Relaxed structures: Pca21 Bi2MoO6(100) on Fd-3m MgAl2O4(110)

1 cell of Bi2MoO6(100) on 2 of MgAl2O4(110), with [001] along [1-10]; the film is strained by +4.2% and −0.4% in the plane and +0.2% along its normal. The learned potential PET-MAD placed the film on the substrate, for up to three pairs of terminations. DFT then relaxed up to 6 Å on each side of the interface, with the rest of the substrate held and the rest of the film rigid, and the same atoms of each slab alone.

The strained slab of Pca21 Bi2MoO6(100) alone (28 Bi, 14 Mo and 84 O atoms), relaxed in r2SCAN+rVV10:
126
Lattice="5.7005 0 0 0 16.1234 0 0 0 34.56" pbc="T T F"
O 5.311 8.83 6.922
O 1.777 10.633 6.883
Mo 1.027 9.319 7.791
Bi 3.705 11.904 7.803
Bi 4.078 6.548 8.008
O 1.977 7.817 8.078
O 2.447 13.15 8.873
O 5.496 5.295 9.004
O 3.255 10.146 9.048
O 5.064 12.896 9.124
O 2.783 5.346 9.156
O 0.361 9.986 9.333
O 5.285 1.492 9.519
O 4.639 7.771 9.696
O 1.783 15.9 9.703
Bi 3.711 14.515 10.138
Bi 1.15 6.352 10.282
Mo 1.009 1.207 10.445
Bi 3.981 3.99 10.482
Mo 4.129 9.415 10.468
Bi 0.904 12.162 10.48
O 1.772 2.846 10.578
O 4.606 11 11.151
O 2.799 8.88 11.455
O 3.186 0.835 11.654
O 5.588 5.201 11.708
O 2.667 13.48 11.677
O 2.712 5.208 11.846
O 5.433 13.526 11.803
O 0.345 0.776 12.066
O 5.585 8.819 12.056
O 1.631 10.936 12.716
O 4.607 2.945 12.772
Mo 4.023 1.211 13.124
Bi 1.007 3.961 13.073
Bi 3.884 12.236 13.067
Mo 1.166 9.262 13.223
Bi 3.85 6.478 13.295
Bi 0.928 14.679 13.296
O 1.731 7.525 13.535
O 4.489 15.616 13.597
O 2.685 1.536 14.239
O 3.174 9.582 14.353
O 5.576 5.227 14.476
O 2.641 13.289 14.477
O 2.722 5.224 14.618
O 5.49 13.284 14.615
O 0.323 9.583 14.747
O 5.535 1.535 14.86
O 1.639 15.614 15.501
O 4.577 7.522 15.564
Bi 1.064 6.482 15.801
Bi 3.855 14.543 15.789
Mo 4.018 9.257 15.877
Mo 1.17 1.211 15.963
Bi 3.91 3.99 16.039
Bi 0.997 12.051 16.051
O 1.729 2.947 16.275
O 4.489 10.978 16.34
O 2.687 8.934 16.984
O 3.18 0.89 17.093
O 5.574 5.243 17.217
O 2.643 13.306 17.217
O 2.728 5.248 17.364
O 5.493 13.309 17.367
O 0.329 0.889 17.488
O 5.536 8.936 17.602
O 1.633 10.982 18.244
O 4.581 2.95 18.308
Bi 1.059 3.987 18.54
Bi 3.847 12.049 18.532
Mo 4.02 1.213 18.619
Mo 1.168 9.26 18.709
Bi 3.915 6.483 18.785
Bi 1.003 14.546 18.795
O 1.731 7.525 19.019
O 4.489 15.616 19.081
O 2.685 1.536 19.723
O 3.174 9.582 19.837
O 5.576 5.227 19.96
O 2.641 13.289 19.961
O 2.722 5.224 20.102
O 5.49 13.284 20.099
O 0.323 9.583 20.231
O 5.535 1.535 20.344
O 4.577 7.522 21.048
O 1.639 15.614 20.985
Bi 1.064 6.482 21.285
Bi 3.855 14.543 21.273
Mo 4.018 9.257 21.361
Mo 1.174 1.189 21.457
Bi 3.887 3.95 21.522
Bi 1.055 12.193 21.533
O 1.771 2.925 21.846
O 4.482 10.936 21.872
O 3.211 0.742 22.503
O 2.743 8.816 22.536
O 5.589 5.215 22.721
O 2.618 13.439 22.744
O 0.343 0.808 22.936
O 2.755 5.21 22.87
O 5.531 13.442 22.903
O 5.653 8.88 23.086
O 1.749 10.988 23.428
O 4.631 2.854 23.925
Mo 3.888 1.193 24.096
Bi 1.128 3.959 24.071
Mo 1.268 9.391 24.103
Bi 3.753 12.121 24.124
Bi 4.011 6.356 24.311
Bi 0.831 14.506 24.469
O 1.741 7.732 24.865
O 4.646 15.89 24.878
O 2.476 1.496 25.038
O 3.172 9.934 25.238
O 5.636 5.328 25.417
O 2.219 12.891 25.45
O 0.38 10.144 25.511
O 2.666 5.282 25.589
O 5.299 13.138 25.728
O 4.768 7.793 26.529
Bi 1.238 6.521 26.568
Mo 3.835 9.305 26.8
Bi 0.872 11.86 26.768
O 2.418 8.864 27.69
O 4.607 10.625 27.678
